Relaxed structures: Fm-3m Pd(100) on Fm-3m SrS(100)

5 cells of Pd(100) on 2 of SrS(100), with [031] along [001]; the film is strained by −2.2% and −2.2% in the plane and +3.3% along its normal. The learned potential PET-MAD placed the film on the substrate, for up to three pairs of terminations. DFT then relaxed up to 6 Å on each side of the interface, with the rest of the substrate held and the rest of the film rigid, and the same atoms of each slab alone.

The interface (Pd30S12Sr12), relaxed in r2SCAN+rVV10:
54
Lattice="4.2603 4.2603 0 -4.2603 4.2603 0 0 0 40.96" pbc="T T F"
S 0.004 0.003 6.769
Sr -2.126 2.133 6.814
S 0.004 4.264 6.769
Sr -2.126 6.393 6.814
S -2.127 2.134 9.772
S 2.133 2.134 9.772
Sr -4.255 4.264 9.756
Sr 0.005 4.264 9.756
S 0 0 12.778
Sr -2.13 2.13 12.778
Sr 2.13 2.13 12.778
S 0 4.26 12.778
Sr 0 0 15.791
S -2.13 2.13 15.791
S 2.13 2.13 15.791
Sr 0 4.26 15.791
S 0 0.001 18.767
Sr 2.129 2.131 18.814
S -0.001 4.261 18.759
Sr 2.129 6.391 18.814
Sr -0.006 4.262 21.715
Sr 4.258 4.262 21.734
S 2.126 2.134 21.88
S 2.125 6.392 21.882
Pd 0.829 2.536 24.095
Pd -1.759 3.429 24.091
Pd 1.72 5.125 24.089
Pd -0.868 6.015 24.085
Pd 4.239 4.277 24.469
Pd -0.02 4.278 26.102
Pd -0.87 1.774 26.233
Pd 2.482 3.427 26.232
Pd -2.522 5.125 26.232
Pd 0.828 6.779 26.231
Pd 0.836 2.584 28.224
Pd -1.714 3.42 28.225
Pd 4.238 4.276 28.211
Pd 1.671 5.134 28.224
Pd -0.878 5.969 28.225
Pd -0.874 1.72 30.229
Pd 2.534 3.424 30.229
Pd -0.022 4.276 30.229
Pd -2.578 5.128 30.229
Pd 0.83 6.832 30.229
Pd 0.826 2.566 32.231
Pd -1.73 3.418 32.231
Pd 4.234 4.27 32.231
Pd 1.678 5.122 32.231
Pd -0.878 5.974 32.231
Pd -0.878 1.714 34.223
Pd 2.53 3.418 34.223
Pd -0.026 4.271 34.223
Pd -2.582 5.123 34.223
Pd 0.826 6.827 34.223

The strained slab of Fm-3m Pd(100) alone (Pd30), relaxed in r2SCAN+rVV10:
30
Lattice="4.2603 4.2603 0 -4.2603 4.2603 0 0 0 23.04" pbc="T T F"
Pd 0.828 2.571 6.525
Pd -1.728 3.424 6.526
Pd 4.235 4.276 6.526
Pd 1.678 5.128 6.525
Pd -0.877 5.98 6.525
Pd -0.879 1.72 8.508
Pd 2.53 3.424 8.508
Pd -0.026 4.276 8.509
Pd -2.583 5.128 8.509
Pd 0.825 6.832 8.508
Pd 0.825 2.572 10.509
Pd -1.732 3.424 10.509
Pd 4.232 4.276 10.509
Pd 1.677 5.128 10.509
Pd -0.88 5.98 10.509
Pd -0.88 1.718 12.516
Pd 2.528 3.423 12.516
Pd -0.029 4.275 12.516
Pd -2.585 5.127 12.516
Pd 0.824 6.831 12.516
Pd 0.819 2.565 14.518
Pd -1.737 3.417 14.518
Pd 4.228 4.269 14.518
Pd 1.671 5.121 14.518
Pd -0.885 5.973 14.518
Pd -0.885 1.713 16.51
Pd 2.524 3.417 16.51
Pd -0.033 4.269 16.51
Pd -2.589 5.121 16.51
Pd 0.819 6.825 16.51
